Relaxed structures: Fd-3m LuRh2(110) on F-43m BN(110)

1 cell of LuRh2(110) on 4 of BN(110), with [1-10] along [1-10]; the film is strained by −2.3% and −2.3% in the plane and +2.3% along its normal. The learned potential PET-MAD placed the film on the substrate, for up to three pairs of terminations. DFT then relaxed up to 6 Å on each side of the interface, with the rest of the substrate held and the rest of the film rigid, and the same atoms of each slab alone.

The interface (44 B, 10 Lu, 44 N and 20 Rh atoms), relaxed in r2SCAN+rVV10:
118
Lattice="5.1061 0 0 0 7.2211 0 0 0 40.32" pbc="T T F"
N 1.276 2.765 7.145
N 3.829 2.765 7.145
N 1.276 6.375 7.145
N 3.829 6.375 7.145
B 2.553 3.421 7.365
B 5.106 3.421 7.365
B 2.553 7.031 7.365
B 5.106 7.031 7.365
N 0 0.923 8.386
N 2.553 0.923 8.386
B 1.276 1.801 8.368
B 3.829 1.801 8.368
N 0 4.534 8.386
N 2.553 4.534 8.386
B 1.276 5.412 8.368
B 3.829 5.412 8.368
N 1.276 2.706 9.693
N 3.829 2.706 9.693
B 0 3.607 9.709
B 2.553 3.607 9.709
N 1.276 6.317 9.693
N 3.829 6.317 9.693
B 0 7.217 9.709
B 2.553 7.217 9.709
N 0 0.903 10.962
N 2.553 0.903 10.962
B 1.276 1.805 10.962
B 3.83 1.805 10.962
N 0 4.513 10.962
N 2.553 4.513 10.962
B 1.276 5.416 10.962
B 3.83 5.416 10.962
B 0 0 12.238
B 2.553 0 12.238
N 1.276 2.708 12.238
N 3.83 2.708 12.238
B 0 3.611 12.238
B 2.553 3.611 12.238
N 1.276 6.319 12.238
N 3.83 6.319 12.238
N 0 0.903 13.515
N 2.553 0.903 13.515
B 1.276 1.805 13.515
B 3.83 1.805 13.515
N 0 4.513 13.515
N 2.553 4.513 13.515
B 1.276 5.416 13.515
B 3.83 5.416 13.515
B 0 0 14.791
B 2.553 0 14.791
N 1.276 2.708 14.791
N 3.83 2.708 14.791
B 0 3.611 14.791
B 2.553 3.611 14.791
N 1.276 6.319 14.791
N 3.83 6.319 14.791
N 0 0.903 16.068
N 2.553 0.903 16.068
B 1.276 1.805 16.068
B 3.83 1.805 16.068
N 0 4.513 16.068
N 2.553 4.513 16.068
B 1.276 5.416 16.068
B 3.83 5.416 16.068
N 1.28 2.712 17.338
N 3.832 2.706 17.337
B 0 3.607 17.334
B 2.558 3.607 17.334
N 1.279 6.315 17.349
N 3.831 6.318 17.349
B 0.003 7.217 17.337
B 2.554 7.218 17.338
N 0 0.903 18.62
N 2.553 0.903 18.622
B 1.277 1.805 18.631
B 3.83 1.787 18.64
N 0.003 4.539 18.638
N 2.553 4.537 18.64
B 1.278 5.403 18.634
B 3.83 5.419 18.646
N 3.83 2.727 19.844
B 2.575 3.483 19.784
B 5.085 3.485 19.783
B 0.014 7.147 19.809
B 2.54 7.148 19.809
N 1.276 2.734 19.884
N 1.277 6.348 19.946
N 3.83 6.37 19.955
Rh 1.277 0.918 21.377
Rh 3.83 4.649 21.432
Lu 1.276 5.382 22.214
Lu 3.83 0.161 22.486
Rh 2.554 2.782 22.786
Rh 5.105 2.782 22.785
Rh 1.276 0.88 24.009
Rh 3.829 4.626 24.054
Lu 1.276 3.734 25.191
Lu 3.83 1.862 25.268
Rh 2.558 6.402 25.35
Rh 5.102 6.401 25.35
Rh 1.276 1.003 26.652
Rh 3.829 4.572 26.664
Lu 3.83 0.091 27.954
Rh 0.001 2.783 27.953
Rh 2.554 2.781 27.956
Lu 1.276 5.474 27.955
Rh 1.275 0.984 29.315
Rh 3.831 4.581 29.316
Lu 3.832 1.89 30.554
Lu 1.28 3.672 30.552
Rh 0.009 6.386 30.62
Rh 2.562 6.399 30.616
Rh 1.279 0.955 31.997
Rh 3.828 4.609 31.997
Lu 3.834 0.217 33.124
Lu 1.279 5.337 33.126
Rh 0.008 2.787 33.174
Rh 2.562 2.776 33.177

The strained slab of Fd-3m LuRh2(110) alone (10 Lu and 20 Rh atoms), relaxed in r2SCAN+rVV10:
30
Lattice="5.1061 0 0 0 7.2211 0 0 0 25.6" pbc="T T F"
Rh 1.273 0.783 6.953
Rh 3.826 4.927 6.953
Lu 3.826 0.236 8.005
Lu 1.273 5.474 8.004
Rh 2.549 2.856 8.118
Rh 5.103 2.856 8.118
Rh 1.272 1.069 9.515
Rh 3.826 4.642 9.515
Lu 3.826 1.943 10.712
Lu 1.272 3.769 10.713
Rh 2.55 6.467 10.789
Rh 5.103 6.466 10.79
Rh 1.273 1.044 12.147
Rh 3.824 4.668 12.147
Lu 3.826 0.165 13.431
Rh 2.55 2.855 13.434
Rh 5.103 2.857 13.43
Lu 1.272 5.547 13.432
Rh 1.271 1.057 14.793
Rh 3.827 4.654 14.793
Lu 3.828 1.963 16.032
Lu 1.276 3.745 16.029
Rh 0.005 6.459 16.098
Rh 2.558 6.472 16.093
Rh 1.275 1.028 17.475
Rh 3.824 4.682 17.475
Lu 3.83 0.29 18.601
Lu 1.275 5.41 18.604
Rh 2.558 2.849 18.654
Rh 0.004 2.86 18.651

The strained slab of Fd-3m LuRh2(110) alone (10 Lu and 20 Rh atoms), relaxed in r2SCAN+rVV10:
30
Lattice="5.1061 0 0 0 7.2211 0 0 0 25.92" pbc="T T F"
Rh 3.339 1.244 6.514
Lu 0.784 0.848 7.586
Rh 2.063 3.387 7.745
Rh 4.61 3.388 7.746
Lu 3.337 6.035 7.678
Rh 0.783 5.263 8.894
Rh 3.336 1.627 9.07
Lu 0.782 2.495 10.299
Lu 3.335 4.326 10.291
Rh 2.059 7.02 10.311
Rh 4.612 7.02 10.308
Rh 3.337 1.623 11.644
Rh 0.782 5.191 11.604
Lu 0.782 0.715 12.964
Rh 2.059 3.407 12.964
Rh 4.612 3.405 12.967
Lu 3.334 6.098 12.965
Rh 3.334 1.588 14.264
Rh 0.783 5.2 14.336
Lu 0.781 2.5 15.629
Lu 3.335 4.32 15.615
Rh 2.056 7.022 15.639
Rh 4.616 7.022 15.632
Rh 3.339 1.65 16.868
Rh 0.779 5.252 17.044
Rh 2.054 3.391 18.203
Rh 4.615 3.391 18.209
Lu 0.782 0.838 18.338
Lu 3.333 6.017 18.256
Rh 3.336 1.257 19.407

The strained slab of Fd-3m LuRh2(110) alone (10 Lu and 20 Rh atoms), relaxed in r2SCAN+rVV10:
30
Lattice="5.1061 0 0 0 7.2211 0 0 0 25.6" pbc="T T F"
Lu 2.534 0.76 6.992
Rh 1.259 3.327 6.983
Rh 3.812 3.33 6.983
Lu 5.088 5.896 6.991
Rh 5.086 1.468 8.1
Rh 2.534 5.189 8.1
Lu 2.534 2.439 9.55
Rh 1.257 6.94 9.493
Rh 3.81 6.939 9.495
Lu 5.087 4.219 9.551
Rh 5.087 1.557 10.787
Rh 2.532 5.101 10.787
Lu 2.533 0.638 12.156
Rh 1.258 3.328 12.158
Rh 3.81 3.33 12.155
Lu 5.086 6.021 12.156
Rh 5.085 1.524 13.492
Rh 2.533 5.135 13.492
Rh 1.256 6.939 14.819
Rh 3.809 6.941 14.823
Lu 2.532 2.411 14.877
Lu 5.085 4.243 14.876
Rh 5.088 1.53 16.127
Rh 2.534 5.128 16.125
Rh 1.257 3.33 17.483
Rh 3.807 3.328 17.482
Lu 2.534 0.716 17.619
Lu 5.086 5.936 17.622
Rh 5.087 1.251 18.666
Rh 2.533 5.41 18.667
